Relaxed surfaces of Al3ScO6 (Cm)

Miller indices refer to the conventional cell with roughly a = 12.2 Å, b = 3.0 Å, c = 5.7 Å, beta = 102.8°. A slab's termination, or an adsorbate's site, needn't be the most stable one. Unless it was free, the lattice is the bulk crystal's, which may come from another functional.

A (100) slab (9 Al, 18 O and 3 Sc atoms), relaxed in r2SCAN with the first 10 atoms held:
30
Lattice="3.0148 0 0 0 5.7495 0 0 0 30.8493" pbc="T T F"
O 1.507 4.633 13.379
Al 0 0.261 13.519
O 1.507 1.412 13.524
Al 1.507 3.038 14.211
O 0 3.096 15.13
O 0 0.109 15.425
Al 1.507 0.175 16.368
Sc 0 3.025 17.188
O 1.507 1.685 17.253
O 1.507 4.52 17.47
O 0 0.33 7.468
O 0 2.771 7.503
Al 1.507 1.543 7.744
Al 0 4.432 8.2
O 1.507 4.453 9.145
O 1.507 1.512 9.577
Al 0 1.573 10.517
Sc 1.507 4.419 11.253
O 0 3.091 11.351
O 0 0.145 11.547
O 0 3.25 19.301
O 0 0.039 19.422
Al 1.507 4.642 19.471
Al 0 1.655 20.134
O 1.507 1.691 21.042
O 1.507 4.517 21.352
Al 0 4.534 22.33
Sc 1.507 1.67 23.064
O 0 0.29 23.242
O 0 3.043 23.267

A (010) slab (21 Al, 42 O and 7 Sc atoms), relaxed in r2SCAN:
70
Lattice="5.7495 0 0 -2.7491 11.8582 0 0 0 23.9443" pbc="T T F"
O -1.2 7.718 7.27
Sc 1.516 1.68 7.43
O 1.64 8.356 7.351
O 1.511 3.829 7.465
O 4.124 4.043 7.479
O -1.284 11.67 7.52
O 1.536 11.759 7.496
Al 2.982 7.322 7.665
Al -0.042 4.433 7.795
Al 1.627 10.087 7.871
O 0.071 1.928 8.834
Al 2.929 4.103 8.816
Sc 0.031 7.714 8.764
Al 4.327 0.964 8.869
O 2.879 2.054 8.898
O 2.756 6.08 8.882
O 0.08 5.677 8.991
Al -1.295 10.754 8.969
O 0.261 9.846 9.074
O 2.889 9.94 9.131
Sc 1.362 1.851 10.441
O 1.574 3.951 10.446
O 4.09 4.126 10.433
O -1.294 7.74 10.383
O 4.286 0.081 10.461
Al -0.022 4.791 10.507
Al 2.907 6.919 10.474
O 1.513 8.024 10.475
O -1.249 11.672 10.488
Al 1.653 9.985 10.558
Al 4.284 1.032 11.972
O 0.034 1.952 11.972
O 2.86 2.125 11.972
Al 2.967 4.08 11.972
O 0.063 5.714 11.972
O 2.831 5.977 11.972
Sc -0.016 7.756 11.972
O 0.283 9.888 11.972
O 2.841 9.995 11.972
Al -1.31 10.747 11.972
Al -0.022 4.791 13.438
Al 1.653 9.985 13.386
O 4.286 0.081 13.484
Sc 1.362 1.851 13.503
O 1.574 3.951 13.498
O 4.09 4.126 13.511
Al 2.907 6.919 13.47
O 1.513 8.024 13.469
O -1.249 11.672 13.456
O -1.294 7.74 13.561
O 2.889 9.94 14.814
O 0.261 9.846 14.871
O 2.879 2.054 15.046
O 0.08 5.677 14.953
Al -1.295 10.754 14.976
Al 4.327 0.964 15.075
O 0.071 1.928 15.111
Al 2.929 4.103 15.129
O 2.756 6.08 15.062
Sc 0.031 7.714 15.18
Al -0.042 4.433 16.149
Al 1.627 10.087 16.073
Al 2.982 7.322 16.28
O -1.284 11.67 16.425
O 1.536 11.759 16.448
Sc 1.516 1.68 16.514
O 1.511 3.829 16.48
O 4.124 4.043 16.465
O 1.64 8.356 16.593
O -1.2 7.718 16.674

A (20-1) slab (9 Al, 18 O and 3 Sc atoms), relaxed in r2SCAN with the first 10 atoms held:
30
Lattice="3.0148 0 0 1.5074 7.3685 0 0 0 27.737" pbc="T T F"
Al 1.507 0.596 12.076
O 3.015 1.394 12.583
O 1.507 3.768 12.812
O 3.015 6.356 12.766
Al 3.015 2.838 13.837
Sc 1.507 5.612 13.882
O 1.507 2.15 14.76
O 3.015 4.498 14.918
O 1.507 7.227 15.161
Al 1.507 0.631 15.661
O 3.015 5.049 7.693
Al 1.507 4.354 8.141
O 1.507 2.637 8.252
O 1.507 7.224 8.274
Al 3.015 6.466 9.003
Sc 3.015 1.623 9.124
O 1.507 5.281 9.832
O 1.507 0.512 10.311
O 3.015 3.179 10.58
Al 1.507 3.931 11.024
Al 3.015 4.622 16.718
O 1.507 5.453 17.096
O 1.507 0.476 17.407
O 3.015 3.359 17.992
Al 1.507 6.85 18.407
Sc 1.507 2.005 18.887
O 3.015 6.035 19.189
O 3.015 0.947 19.511
Al 3.015 4.377 19.622
O 1.507 3.732 20.202

A (40-1) slab (12 Al, 24 O and 4 Sc atoms), relaxed in r2SCAN with the first 12 atoms held:
40
Lattice="3.0148 0 0 1.5074 11.7328 0 0 0 26.9249" pbc="T T F"
O 3.015 9.982 11.601
O 1.507 5.18 12.283
O 3.015 0.661 12.9
Al 3.015 3.921 12.858
O 3.015 7.577 13.261
Al 3.015 9.327 13.262
O 1.507 2.925 13.435
Al 1.507 1.175 13.664
Sc 1.507 6.453 13.994
O 1.507 9.861 14.042
O 3.015 5.02 14.506
O 1.507 0.219 15.188
O 1.507 5.861 7.613
O 3.015 8.319 8.063
Sc 3.015 4.606 8.244
Al 1.507 7.5 8.219
O 1.507 3.356 8.763
O 1.507 10.147 9.46
Al 3.015 9.199 9.817
O 3.015 5.576 10.007
O 1.507 7.749 10.133
O 1.507 0.889 10.365
Al 1.507 2.609 10.366
Al 1.507 6.08 10.749
Sc 1.507 11.46 10.982
O 3.015 3.132 11.173
O 1.507 7.42 15.808
Al 1.507 10.671 15.759
Al 3.015 4.354 16.14
O 3.015 9.674 16.3
Al 3.015 7.97 16.57
O 1.507 4.965 16.818
O 3.015 2.745 16.867
Sc 1.507 1.13 17.151
O 1.507 11.675 17.351
O 3.015 7.038 18.093
Al 1.507 5.888 18.388
Al 3.015 3.128 18.764
O 1.507 2.316 19.05
O 3.015 4.853 19.073
